Relaxed surfaces of MnFeCo2 (Fm-3m)

Miller indices refer to the conventional cell with roughly a = 5.7 Å. A slab's termination, or an adsorbate's site, needn't be the most stable one. Unless it was free, the lattice is the bulk crystal's, which may come from another functional.

A (110) slab (12 Co, 6 Fe and 6 Mn atoms, net moment 58.4 μB), relaxed in r2SCAN:
24
Lattice="4.0215 0 0 0 5.6873 0 0 0 24.3337" pbc="T T F"
Mn 0 0 7.079
Co 2.011 1.453 7.117
Co 2.011 4.235 7.117
Fe 0 2.844 7.265
Fe 2.011 0 9.114
Co 0 1.412 9.143
Mn 2.011 2.844 9.146
Co 0 4.275 9.143
Mn 0 0 11.174
Co 2.011 1.417 11.153
Fe 0 2.844 11.166
Co 2.011 4.27 11.153
Fe 2.011 0 13.167
Co 0 1.427 13.181
Mn 2.011 2.844 13.159
Co 0 4.26 13.181
Mn 0 0 15.188
Co 2.011 1.432 15.191
Fe 0 2.844 15.219
Co 2.011 4.256 15.191
Fe 2.011 0 17.069
Co 0 1.391 17.217
Co 0 4.296 17.217
Mn 2.011 2.844 17.255

A (100) slab (8 Co, 4 Fe and 4 Mn atoms, net moment 39.7 μB), relaxed in r2SCAN with the first 8 atoms held:
16
Lattice="4.0215 0 0 0 4.0215 0 0 0 24.2327" pbc="T T F"
Co 2.011 0 9.984
Co 0 2.011 9.984
Mn 0 0 11.405
Fe 2.011 2.011 11.405
Co 2.011 0 12.827
Co 0 2.011 12.827
Fe 0 0 14.249
Mn 2.011 2.011 14.249
Co 2.011 0 7.173
Co 0 2.011 7.173
Fe 0 0 8.531
Mn 2.011 2.011 8.537
Co 2.011 0 15.744
Co 0 2.011 15.744
Fe 2.011 2.011 16.994
Mn 0 0 17.251

A (111) slab (8 Co, 4 Fe and 4 Mn atoms, net moment 39.3 μB), relaxed in r2SCAN with the first 6 atoms held:
16
Lattice="4.0215 0 0 -2.0107 3.4827 0 0 0 26.5933" pbc="T T F"
Co 2.011 1.161 11.244
Fe 0 0 12.065
Co 0 2.322 12.886
Mn 2.011 1.161 13.707
Co 0 0 14.528
Fe 0 2.322 15.349
Mn 0 0 7.064
Co 0 2.322 8.001
Fe 2.011 1.161 8.793
Co 0 0 9.555
Mn 0 2.322 10.423
Co 2.011 1.161 16.182
Mn 0 0 17.006
Co 0 2.322 17.912
Fe 2.011 1.161 18.559
Co 0 0 19.358

A (331) slab (32 Co, 16 Fe and 16 Mn atoms, net moment 157.7 μB), relaxed in r2SCAN:
64
Lattice="4.0215 0 0 0 17.5293 0 0 0 24.718" pbc="T T F"
Mn 0 0.005 7.113
Co 2.011 16.066 7.505
Co 0 7.433 7.567
Fe 2.011 6.033 7.899
Fe 0 14.778 7.909
Co 0 4.666 8.103
Co 2.011 13.391 8.095
Mn 2.011 3.232 8.343
Mn 0 11.941 8.379
Co 0 1.853 8.773
Co 2.011 10.545 8.762
Fe 2.011 0.443 9.124
Fe 0 9.23 9.196
Co 2.011 7.89 9.338
Co 0 16.619 9.409
Mn 0 6.479 9.739
Mn 2.011 15.203 9.761
Co 2.011 5.083 10.054
Co 0 13.811 10.073
Fe 0 3.697 10.363
Fe 2.011 12.43 10.364
Co 2.011 2.318 10.688
Co 0 11.08 10.728
Mn 2.011 9.698 11.046
Mn 0 0.941 11.055
Co 0 8.306 11.391
Co 2.011 17.072 11.374
Fe 2.011 6.914 11.702
Fe 0 15.669 11.718
Co 0 5.536 12.023
Co 2.011 14.283 12.044
Mn 2.011 4.153 12.346
Mn 0 12.915 12.372
Co 0 2.785 12.674
Co 2.011 11.532 12.695
Fe 2.011 1.399 13
Fe 0 10.154 13.016
Co 2.011 8.762 13.327
Co 0 17.526 13.344
Mn 0 7.37 13.671
Mn 2.011 16.127 13.662
Co 2.011 5.988 13.99
Co 0 14.75 14.03
Fe 0 4.638 14.354
Fe 2.011 13.371 14.355
Co 2.011 3.257 14.645
Co 0 11.985 14.664
Mn 0 1.865 14.957
Mn 2.011 10.589 14.979
Co 2.011 0.449 15.309
Co 0 9.178 15.38
Fe 2.011 7.838 15.522
Fe 0 16.625 15.594
Co 2.011 15.215 15.945
Co 0 6.523 15.956
Mn 2.011 5.127 16.339
Mn 0 13.836 16.375
Co 0 3.677 16.622
Co 2.011 12.402 16.615
Fe 2.011 2.29 16.809
Fe 0 11.035 16.819
Co 0 1.002 17.213
Co 2.011 9.635 17.151
Mn 2.011 17.063 17.605

A (210) slab (36 Co, 18 Fe and 18 Mn atoms, net moment 178.7 μB), relaxed in r2SCAN:
72
Lattice="5.6873 0 0 0 12.7171 0 0 0 25.7254" pbc="T T F"
Mn 0 0.114 7.054
Fe 2.844 12.702 7.26
Co 1.422 10.86 7.737
Co 4.265 10.86 7.737
Co 1.43 4.78 7.86
Co 4.258 4.78 7.86
Mn 2.844 2.626 8.285
Mn 0 8.849 8.312
Fe 0 2.619 8.476
Fe 2.844 8.948 8.467
Co 1.414 0.692 9.001
Co 4.274 0.692 9.001
Co 1.48 6.937 8.986
Co 4.207 6.937 8.986
Fe 0 11.451 9.629
Mn 0 5.109 9.747
Mn 2.844 11.461 9.658
Fe 2.844 5.076 9.755
Co 1.426 3.187 10.302
Co 4.261 3.187 10.302
Co 1.413 9.528 10.262
Co 4.274 9.528 10.262
Fe 2.844 1.278 10.946
Fe 0 7.626 10.932
Mn 2.844 7.624 10.943
Mn 0 1.273 10.961
Co 1.424 5.733 11.632
Co 4.263 5.733 11.632
Co 1.42 12.083 11.559
Co 4.267 12.083 11.559
Fe 0 3.819 12.249
Mn 0 10.169 12.197
Fe 2.844 10.164 12.194
Mn 2.844 3.82 12.252
Co 1.425 1.908 12.863
Co 4.262 1.908 12.863
Co 1.417 8.266 12.863
Co 4.27 8.266 12.863
Mn 0 6.363 13.528
Fe 2.844 6.368 13.531
Fe 0 12.713 13.476
Mn 2.844 12.713 13.473
Co 1.424 10.8 14.094
Co 4.263 10.8 14.094
Co 1.42 4.449 14.166
Co 4.267 4.449 14.166
Mn 0 2.542 14.764
Fe 2.844 2.537 14.779
Fe 0 8.906 14.793
Mn 2.844 8.908 14.783
Co 1.426 0.628 15.423
Co 4.261 0.628 15.423
Co 1.413 7.004 15.463
Co 4.274 7.004 15.463
Mn 0 11.424 15.978
Fe 2.844 11.456 15.971
Fe 0 5.081 16.097
Mn 2.844 5.071 16.067
Co 1.414 3.123 16.724
Co 4.274 3.123 16.724
Co 1.48 9.595 16.739
Co 4.207 9.595 16.739
Fe 0 1.196 17.249
Fe 2.844 7.584 17.259
Mn 2.844 1.189 17.441
Mn 0 7.683 17.413
Co 1.43 11.753 17.865
Co 4.258 11.753 17.865
Co 1.422 5.672 17.988
Co 4.265 5.672 17.988
Fe 2.844 3.83 18.466
Mn 0 3.701 18.671
